Relaxed structures: F-43m AlP(110) on P-3m1 MgBr2(0001)

6 cells of AlP(110) on 10 of MgBr2(0001), with [1-1-2] along [1-100]; the film is strained by +1.0% and −1.0% in the plane and +0.2% along its normal. The learned potential PET-MAD placed the film on the substrate, for up to three pairs of terminations. DFT then relaxed up to 6 Å on each side of the interface, with the rest of the substrate held and the rest of the film rigid, and the same atoms of each slab alone.

The strained slab of F-43m AlP(110) alone (60 Al and 60 P atoms), relaxed in r2SCAN+rVV10:
120
Lattice="0 6.6227 0 -19.1181 0 0 0 0 32" pbc="T T F"
P -15.41 0.778 7.124
P -5.852 0.778 7.125
P -18.596 2.987 7.126
P -9.037 2.986 7.125
P -12.223 5.194 7.126
P -2.665 5.195 7.125
Al -13.188 0.575 7.73
Al -3.63 0.576 7.731
Al -16.373 2.782 7.731
Al -6.815 2.783 7.731
Al -10.001 4.99 7.73
Al -0.443 4.992 7.731
P -12.136 1.998 9.245
Al -9.755 2.006 9.153
P -2.577 1.999 9.245
Al -0.196 2.006 9.153
P -15.322 4.206 9.246
Al -12.941 4.213 9.152
P -5.763 4.206 9.246
Al -3.383 4.216 9.152
P -18.508 6.414 9.246
Al -16.128 6.421 9.152
P -8.95 6.414 9.246
Al -6.569 6.421 9.152
P -15.338 0.877 11.148
P -5.779 0.878 11.148
P -18.524 3.085 11.148
P -8.965 3.084 11.149
P -12.152 5.292 11.148
P -2.593 5.293 11.148
Al -12.956 0.892 11.188
Al -3.396 0.893 11.187
Al -16.142 3.1 11.187
Al -6.582 3.1 11.188
Al -9.769 5.307 11.187
Al -0.21 5.308 11.187
P -12.137 1.999 13.098
Al -9.759 2.007 13.098
P -2.578 1.999 13.098
Al -0.2 2.007 13.098
P -15.323 4.206 13.098
Al -12.946 4.215 13.098
P -5.764 4.206 13.098
Al -3.387 4.215 13.098
P -18.51 6.414 13.098
Al -16.132 6.423 13.098
P -8.95 6.414 13.098
Al -6.573 6.423 13.098
P -15.323 0.895 15.034
Al -12.946 0.904 15.034
P -5.764 0.895 15.034
Al -3.387 0.904 15.034
P -18.51 3.102 15.034
Al -16.132 3.111 15.034
P -8.95 3.102 15.034
Al -6.573 3.111 15.034
P -12.137 5.31 15.034
Al -9.759 5.319 15.034
P -2.578 5.31 15.034
Al -0.2 5.319 15.034
P -12.137 1.999 16.97
Al -9.759 2.007 16.97
P -2.578 1.999 16.97
Al -0.2 2.007 16.97
P -15.323 4.206 16.97
Al -12.946 4.215 16.97
P -5.764 4.206 16.97
Al -3.387 4.215 16.97
P -18.51 6.414 16.97
Al -16.132 6.423 16.97
P -8.95 6.414 16.97
Al -6.573 6.423 16.97
P -15.323 0.895 18.906
Al -12.946 0.904 18.906
P -5.764 0.895 18.906
Al -3.387 0.904 18.906
P -18.51 3.102 18.906
Al -16.132 3.111 18.906
P -8.95 3.102 18.906
Al -6.573 3.111 18.906
P -12.137 5.31 18.906
Al -9.759 5.319 18.906
P -2.578 5.31 18.906
Al -0.2 5.319 18.906
Al -9.769 1.995 20.817
Al -0.21 1.995 20.817
Al -12.956 4.202 20.817
Al -3.396 4.202 20.817
Al -16.142 6.41 20.817
Al -6.583 6.41 20.817
P -12.152 1.98 20.855
P -2.592 1.98 20.855
P -15.338 4.188 20.855
P -5.779 4.188 20.855
P -18.524 6.395 20.855
P -8.965 6.395 20.855
P -15.323 0.894 22.757
P -5.764 0.894 22.757
P -18.509 3.101 22.757
P -8.95 3.101 22.757
P -12.137 5.309 22.757
P -2.578 5.309 22.757
Al -12.942 0.902 22.85
Al -3.383 0.902 22.85
Al -16.128 3.109 22.85
Al -6.569 3.109 22.85
Al -9.756 5.317 22.85
Al -0.197 5.317 22.85
Al -10.002 1.679 24.271
Al -0.443 1.679 24.271
Al -13.189 3.886 24.271
Al -3.63 3.886 24.271
Al -16.375 6.094 24.271
Al -6.816 6.094 24.271
P -12.225 1.882 24.876
P -2.666 1.882 24.876
P -15.411 4.09 24.876
P -5.852 4.09 24.876
P -18.597 6.297 24.876
P -9.038 6.297 24.876
